Relaxed structures: ZnPS3 on HfS2

In the stack, the two sheets are strained by up to about 3% to share a cell.

The stack (Hf19P14S80Zn14), relaxed in r2SCAN+rVV10:
127
Lattice="15.7692 0 0 7.8846 13.6565 0 0 0 23.4985" pbc="T T F"
S 13.696 0.239 6.994
S 7.468 0.956 6.993
S 1.243 1.676 6.994
S 10.789 2.394 6.995
S 4.562 3.115 6.994
S 14.107 3.831 6.996
S 7.884 4.551 6.994
S 17.43 5.271 6.995
S 11.207 5.989 6.994
S 4.978 6.712 6.994
S 14.523 7.429 6.993
S 8.301 8.147 6.994
S 17.843 8.864 6.994
S 11.618 9.581 6.994
S 21.164 10.301 6.996
S 14.94 11.02 6.994
S 8.714 11.741 6.994
S 18.257 12.46 6.995
S 12.034 13.179 6.996
Hf -0.001 0 8.439
Hf 9.543 0.718 8.439
Hf 3.318 1.438 8.436
Hf 12.865 2.155 8.436
Hf 6.64 2.875 8.436
Hf 16.184 3.592 8.437
Hf 9.959 4.311 8.435
Hf 3.734 5.031 8.438
Hf 13.277 5.752 8.437
Hf 7.055 6.469 8.436
Hf 16.599 7.189 8.436
Hf 10.375 7.907 8.44
Hf 19.918 8.624 8.438
Hf 13.695 9.342 8.436
Hf 7.47 10.063 8.436
Hf 17.012 10.781 8.436
Hf 10.788 11.499 8.437
Hf 20.334 12.219 8.437
Hf 14.111 12.938 8.438
S 11.624 0.48 9.876
S 5.398 1.198 9.882
S 14.936 1.915 9.884
S 8.711 2.635 9.881
S 2.488 3.35 9.883
S 12.031 4.074 9.884
S 5.807 4.795 9.876
S 15.354 5.513 9.868
S 9.132 6.227 9.874
S 18.674 6.948 9.883
S 12.451 7.668 9.885
S 6.227 8.385 9.882
S 15.77 9.104 9.882
S 9.541 9.825 9.882
S 19.083 10.541 9.874
S 12.862 11.255 9.872
S 22.41 11.976 9.881
S 16.183 12.698 9.883
S 9.96 13.422 9.877
S 10.814 0.144 13.307
S 7.429 0.832 13.293
S 4.084 1.479 13.303
S 16.46 2.094 13.297
S 13.063 2.782 13.298
S 9.724 3.429 13.298
S 6.32 4.043 13.306
S 2.924 4.739 13.297
S 15.35 5.375 13.32
S 11.946 5.998 13.294
S 8.552 6.687 13.307
S 5.213 7.324 13.299
S 17.573 7.951 13.3
S 14.187 8.639 13.296
S 10.852 9.28 13.295
S 7.441 9.899 13.296
S 19.828 10.588 13.314
S 16.483 11.224 13.299
S 13.076 11.858 13.318
S 9.678 12.529 13.309
S 22.108 13.189 13.301
P 0.312 0.168 13.801
P 5.944 2.116 13.8
P 11.578 4.07 13.799
P 17.209 6.022 13.803
P 7.066 7.973 13.801
P 12.704 9.922 13.802
P 18.334 11.871 13.804
Zn 12.696 0.822 14.903
Zn 9.313 1.47 14.902
Zn 2.557 2.771 14.901
Zn 14.946 3.42 14.904
Zn 8.189 4.722 14.904
Zn 4.809 5.373 14.903
Zn 13.82 6.674 14.903
Zn 10.442 7.323 14.903
Zn 19.452 8.624 14.903
Zn 16.073 9.273 14.902
Zn 9.313 10.575 14.901
Zn 21.704 11.225 14.903
Zn 14.946 12.526 14.903
Zn 11.568 13.176 14.905
P 0.313 0.167 15.991
P 5.945 2.116 15.99
P 11.578 4.068 15.989
P 17.21 6.02 15.992
P 7.07 7.971 15.99
P 12.704 9.921 15.991
P 18.335 11.871 15.993
S 5.575 0.191 16.498
S 2.169 0.807 16.495
S 14.601 1.451 16.497
S 11.206 2.142 16.495
S 7.801 2.757 16.493
S 4.463 3.401 16.497
S 16.84 4.093 16.496
S 13.433 4.71 16.495
S 10.095 5.352 16.496
S 6.701 6.044 16.496
S 19.066 6.662 16.495
S 15.727 7.303 16.498
S 12.333 7.994 16.495
S 8.927 8.612 16.492
S 5.589 9.254 16.499
S 17.965 9.945 16.498
S 14.56 10.561 16.495
S 11.22 11.203 16.498
S 7.825 11.897 16.496
S 20.19 12.515 16.495
S 16.851 13.154 16.497
